Relaxed structures from a DFT study of Cu(CH3C(O)CHC(CH2)O) adsorbed on Cu(111)

They can include metastable forms and reference structures, such as a clean host or a free molecule. Learned potentials proposed many of the starting structures, and made any amorphous part.

A slab (C5Cu65H6O2), relaxed in rev-vdW-DF2 with the first 32 atoms held:
78
Lattice="10.2041 0 0 -5.102 8.837 0 0 0 25" pbc="T T F"
Cu 1.276 0.736 6
Cu 3.826 0.736 6
Cu 6.378 0.736 6
Cu 8.929 0.736 6
Cu 0 2.946 6
Cu 2.551 2.946 6
Cu 5.102 2.946 6
Cu 7.653 2.946 6
Cu -1.276 5.155 6
Cu 1.275 5.155 6
Cu 3.826 5.155 6
Cu 6.378 5.155 6
Cu -2.551 7.364 6
Cu 0 7.364 6
Cu 2.551 7.364 6
Cu 5.102 7.364 6
Cu 0 0 8.083
Cu 2.551 0 8.083
Cu 5.102 0 8.083
Cu 7.653 0 8.083
Cu -1.276 2.209 8.083
Cu 1.275 2.209 8.083
Cu 3.826 2.209 8.083
Cu 6.378 2.209 8.083
Cu -2.551 4.418 8.083
Cu 0 4.418 8.083
Cu 2.551 4.418 8.083
Cu 5.102 4.418 8.083
Cu -3.827 6.628 8.083
Cu -1.276 6.628 8.083
Cu 1.276 6.628 8.083
Cu 3.826 6.628 8.083
Cu 7.617 1.503 10.136
Cu -1.302 3.693 10.141
Cu -2.582 5.886 10.112
Cu -0.031 5.904 10.14
Cu 5.074 5.896 10.142
Cu -3.861 8.129 10.132
Cu 1.25 8.127 10.136
Cu 3.794 8.12 10.133
Cu -1.289 8.15 10.137
Cu -0.014 1.48 10.163
Cu 5.048 1.494 10.176
Cu 1.265 3.679 10.162
Cu 3.776 3.69 10.173
Cu 6.342 3.718 10.163
Cu 2.525 5.901 10.151
Cu 2.524 1.486 10.266
Cu -2.526 7.345 12.056
Cu 6.365 0.767 12.193
Cu 8.843 0.76 12.195
Cu -0.063 2.967 12.18
Cu 5.1 3.007 12.185
Cu 7.609 2.99 12.212
Cu -1.306 5.164 12.2
Cu 1.235 5.183 12.196
Cu 3.791 5.191 12.214
Cu 0 7.364 12.172
Cu 2.501 7.384 12.206
Cu 4.992 7.358 12.182
Cu 1.149 0.672 12.255
Cu 2.521 3.016 12.344
Cu 6.343 5.241 12.317
Cu 3.867 0.715 12.361
Cu -3.732 7.476 14.059
O 1.299 0.745 14.371
C 2.384 2.848 14.41
C 2.423 1.407 14.456
C 3.709 0.728 14.556
H 1.422 3.276 14.711
H 4.549 1.397 14.769
H 3.253 3.37 14.823
C -1.232 8.248 15.119
O -2.126 7.35 15.186
H 0.913 8.539 15.342
H 0.334 6.852 15.573
C 0.102 7.912 15.738
H 0.037 8.077 16.826

A slab (C5Cu65H6O2), relaxed in rev-vdW-DF2 with the first 32 atoms held:
78
Lattice="10.2041 0 0 -5.102 8.837 0 0 0 25" pbc="T T F"
Cu 1.276 0.736 6
Cu 3.826 0.736 6
Cu 6.378 0.736 6
Cu 8.929 0.736 6
Cu 0 2.946 6
Cu 2.551 2.946 6
Cu 5.102 2.946 6
Cu 7.653 2.946 6
Cu -1.276 5.155 6
Cu 1.275 5.155 6
Cu 3.826 5.155 6
Cu 6.378 5.155 6
Cu -2.551 7.364 6
Cu 0 7.364 6
Cu 2.551 7.364 6
Cu 5.102 7.364 6
Cu 0 0 8.083
Cu 2.551 0 8.083
Cu 5.102 0 8.083
Cu 7.653 0 8.083
Cu -1.276 2.209 8.083
Cu 1.275 2.209 8.083
Cu 3.826 2.209 8.083
Cu 6.378 2.209 8.083
Cu -2.551 4.418 8.083
Cu 0 4.418 8.083
Cu 2.551 4.418 8.083
Cu 5.102 4.418 8.083
Cu -3.827 6.628 8.083
Cu -1.276 6.628 8.083
Cu 1.276 6.628 8.083
Cu 3.826 6.628 8.083
Cu -0.045 1.496 10.107
Cu -1.294 3.7 10.127
Cu 6.34 3.697 10.148
Cu -2.572 5.909 10.148
Cu -0.02 5.908 10.145
Cu -3.857 8.094 10.12
Cu -1.306 8.113 10.138
Cu 3.796 8.115 10.141
Cu 2.543 1.495 10.172
Cu 5.059 1.482 10.198
Cu 7.608 1.485 10.168
Cu 1.277 3.681 10.181
Cu 3.802 3.683 10.198
Cu 2.523 5.913 10.153
Cu 5.065 5.911 10.158
Cu 1.245 8.142 10.194
Cu 1.2 0.747 12.076
Cu 3.718 0.616 12.226
Cu 8.867 0.754 12.223
Cu -0.038 2.954 12.195
Cu 5.14 3.031 12.234
Cu 7.675 3.002 12.171
Cu -1.298 5.168 12.202
Cu 1.247 5.173 12.215
Cu 3.782 5.195 12.205
Cu 6.349 5.199 12.195
Cu -2.633 7.341 12.216
Cu -0.036 7.344 12.202
Cu 2.518 7.386 12.242
Cu 6.36 0.771 12.303
Cu 5.035 7.382 12.259
Cu 2.516 2.954 12.352
O 5.349 1.891 13.917
Cu 0.095 0.192 14.081
C 3.95 0.017 14.291
C 4.146 1.423 14.253
H -0.241 8.263 14.448
C 3.119 2.425 14.54
H 3.531 3.429 14.685
H -2.067 8.473 14.743
C 1.846 2.189 15.126
H 0.042 3.349 15.169
O 1.33 1.02 15.27
H 1.523 4.327 15.415
C 1.045 3.362 15.627
H 0.904 3.254 16.715

A slab (C5Cu65H6O2), relaxed in rev-vdW-DF2 with the first 32 atoms held:
78
Lattice="10.2041 0 0 -5.102 8.837 0 0 0 25" pbc="T T F"
Cu 1.276 0.736 6
Cu 3.826 0.736 6
Cu 6.378 0.736 6
Cu 8.929 0.736 6
Cu 0 2.946 6
Cu 2.551 2.946 6
Cu 5.102 2.946 6
Cu 7.653 2.946 6
Cu -1.276 5.155 6
Cu 1.275 5.155 6
Cu 3.826 5.155 6
Cu 6.378 5.155 6
Cu -2.551 7.364 6
Cu 0 7.364 6
Cu 2.551 7.364 6
Cu 5.102 7.364 6
Cu 0 0 8.083
Cu 2.551 0 8.083
Cu 5.102 0 8.083
Cu 7.653 0 8.083
Cu -1.276 2.209 8.083
Cu 1.275 2.209 8.083
Cu 3.826 2.209 8.083
Cu 6.378 2.209 8.083
Cu -2.551 4.418 8.083
Cu 0 4.418 8.083
Cu 2.551 4.418 8.083
Cu 5.102 4.418 8.083
Cu -3.827 6.628 8.083
Cu -1.276 6.628 8.083
Cu 1.276 6.628 8.083
Cu 3.826 6.628 8.083
Cu 5.074 1.485 10.147
Cu 7.627 1.466 10.12
Cu 3.79 3.7 10.142
Cu 6.339 3.703 10.109
Cu 2.514 5.914 10.14
Cu 5.075 5.908 10.146
Cu -3.859 8.115 10.142
Cu -0.036 1.508 10.175
Cu 2.522 1.487 10.152
Cu -1.262 3.713 10.185
Cu 1.242 3.698 10.151
Cu -2.566 5.882 10.186
Cu -0.054 5.905 10.187
Cu -1.307 8.115 10.153
Cu 1.237 8.128 10.167
Cu 3.795 8.116 10.15
Cu 7.618 2.947 12.044
Cu 1.253 0.722 12.198
Cu 8.876 0.73 12.205
Cu 3.795 0.751 12.234
Cu 2.538 2.963 12.2
Cu 5.018 2.967 12.204
Cu 6.3 5.148 12.199
Cu 1.254 5.205 12.177
Cu 3.773 5.19 12.203
Cu -2.594 7.385 12.199
Cu -0.043 7.4 12.214
Cu 2.502 7.393 12.216
Cu 5.061 7.377 12.207
Cu 6.322 0.78 12.292
Cu 0.062 2.935 12.311
Cu -1.344 5.173 12.401
Cu 6.476 2.6 14.083
C 0.382 2.935 14.375
C -1.429 4.66 14.542
C -1.021 3.242 14.571
H 0.672 1.94 14.725
O 8.354 2.279 14.746
H 1.093 3.721 14.65
H -0.612 5.353 14.778
O 6.44 4.371 15.046
C -2.712 5.082 15.047
H -2.061 7.144 15.267
H -3.827 6.866 15.492
C -2.823 6.456 15.66
H -2.672 6.364 16.749

A slab (C5Cu65H6O2), relaxed in rev-vdW-DF2 with the first 32 atoms held:
78
Lattice="10.2041 0 0 -5.102 8.837 0 0 0 25" pbc="T T F"
Cu 1.276 0.736 6
Cu 3.826 0.736 6
Cu 6.378 0.736 6
Cu 8.929 0.736 6
Cu 0 2.946 6
Cu 2.551 2.946 6
Cu 5.102 2.946 6
Cu 7.653 2.946 6
Cu -1.276 5.155 6
Cu 1.275 5.155 6
Cu 3.826 5.155 6
Cu 6.378 5.155 6
Cu -2.551 7.364 6
Cu 0 7.364 6
Cu 2.551 7.364 6
Cu 5.102 7.364 6
Cu 0 0 8.083
Cu 2.551 0 8.083
Cu 5.102 0 8.083
Cu 7.653 0 8.083
Cu -1.276 2.209 8.083
Cu 1.275 2.209 8.083
Cu 3.826 2.209 8.083
Cu 6.378 2.209 8.083
Cu -2.551 4.418 8.083
Cu 0 4.418 8.083
Cu 2.551 4.418 8.083
Cu 5.102 4.418 8.083
Cu -3.827 6.628 8.083
Cu -1.276 6.628 8.083
Cu 1.276 6.628 8.083
Cu 3.826 6.628 8.083
Cu -0.028 1.494 10.147
Cu 5.079 1.489 10.14
Cu 3.805 3.693 10.14
Cu 6.345 3.681 10.123
Cu -2.581 5.897 10.114
Cu 2.523 5.908 10.146
Cu -1.284 8.13 10.12
Cu 1.257 8.113 10.148
Cu 2.502 1.479 10.181
Cu 7.65 1.48 10.178
Cu -1.304 3.701 10.159
Cu 1.248 3.7 10.153
Cu -0.038 5.907 10.164
Cu 5.073 5.925 10.168
Cu -3.877 8.134 10.173
Cu 3.821 8.114 10.201
Cu -2.527 7.405 12.076
Cu 3.798 0.768 12.208
Cu 6.346 0.752 12.209
Cu 5.066 2.946 12.207
Cu -0.039 3.014 12.201
Cu 2.532 2.993 12.202
Cu 7.606 2.971 12.225
Cu 3.777 5.15 12.198
Cu 6.345 5.107 12.162
Cu 1.236 5.184 12.219
Cu -0.021 7.392 12.222
Cu 2.506 7.372 12.206
Cu 1.21 0.828 12.284
Cu 8.915 0.772 12.268
Cu -1.33 5.181 12.278
Cu 5.08 7.296 12.324
C 0.012 0.96 14.124
Cu -2.818 6.12 14.065
H 9.169 0.629 14.297
O 5.732 7.51 14.284
H 0.173 1.941 14.586
C -4.155 8.753 14.561
C 2.133 0.282 15.242
H 2.244 1.342 15.474
O -1.845 7.006 15.468
H 5.213 0.036 15.745
C -1.93 8.266 15.677
C 4.337 0.036 16.416
H 4.144 1.065 16.743
H -0.509 8.246 17.281

A slab (C5Cu65H6O2), relaxed in rev-vdW-DF2 with the first 32 atoms held:
78
Lattice="10.2041 0 0 -5.102 8.837 0 0 0 25" pbc="T T F"
Cu 1.276 0.736 6
Cu 3.826 0.736 6
Cu 6.378 0.736 6
Cu 8.929 0.736 6
Cu 0 2.946 6
Cu 2.551 2.946 6
Cu 5.102 2.946 6
Cu 7.653 2.946 6
Cu -1.276 5.155 6
Cu 1.275 5.155 6
Cu 3.826 5.155 6
Cu 6.378 5.155 6
Cu -2.551 7.364 6
Cu 0 7.364 6
Cu 2.551 7.364 6
Cu 5.102 7.364 6
Cu 0 0 8.083
Cu 2.551 0 8.083
Cu 5.102 0 8.083
Cu 7.653 0 8.083
Cu -1.276 2.209 8.083
Cu 1.275 2.209 8.083
Cu 3.826 2.209 8.083
Cu 6.378 2.209 8.083
Cu -2.551 4.418 8.083
Cu 0 4.418 8.083
Cu 2.551 4.418 8.083
Cu 5.102 4.418 8.083
Cu -3.827 6.628 8.083
Cu -1.276 6.628 8.083
Cu 1.276 6.628 8.083
Cu 3.826 6.628 8.083
Cu 2.531 1.491 10.149
Cu -1.31 3.693 10.145
Cu 6.344 3.694 10.145
Cu -2.588 5.908 10.143
Cu -0.032 5.907 10.139
Cu -1.316 8.121 10.135
Cu 1.234 8.123 10.113
Cu 3.843 8.119 10.146
Cu -0.027 1.491 10.15
Cu 5.079 1.486 10.158
Cu 7.612 1.473 10.169
Cu 1.247 3.709 10.16
Cu 3.804 3.723 10.187
Cu 2.539 5.885 10.151
Cu 5.051 5.921 10.219
Cu -3.858 8.115 10.152
Cu 2.54 7.408 12.043
Cu 1.257 0.786 12.197
Cu 3.794 0.759 12.232
Cu 8.903 0.783 12.21
Cu 5.08 2.938 12.208
Cu 7.613 2.944 12.217
Cu -0.039 2.974 12.21
Cu 2.511 2.961 12.198
Cu 6.371 5.133 12.189
Cu -1.321 5.156 12.206
Cu 1.207 5.196 12.213
Cu -2.56 7.381 12.193
Cu -0.08 7.385 12.185
Cu 6.331 0.704 12.304
Cu 5.169 7.412 12.325
Cu 3.772 5.164 12.389
Cu 1.362 7.598 14.084
C 5.45 7.429 14.393
C 3.724 5.62 14.537
C 4.066 7.054 14.598
H 6.2 6.676 14.661
H -4.509 8.437 14.742
H 4.57 4.962 14.771
O 3.195 7.973 14.802
C 2.455 5.129 15.01
O 1.367 5.784 14.983
H 3.219 3.108 15.254
H 1.43 3.279 15.394
C 2.399 3.747 15.612
H 2.491 3.842 16.707
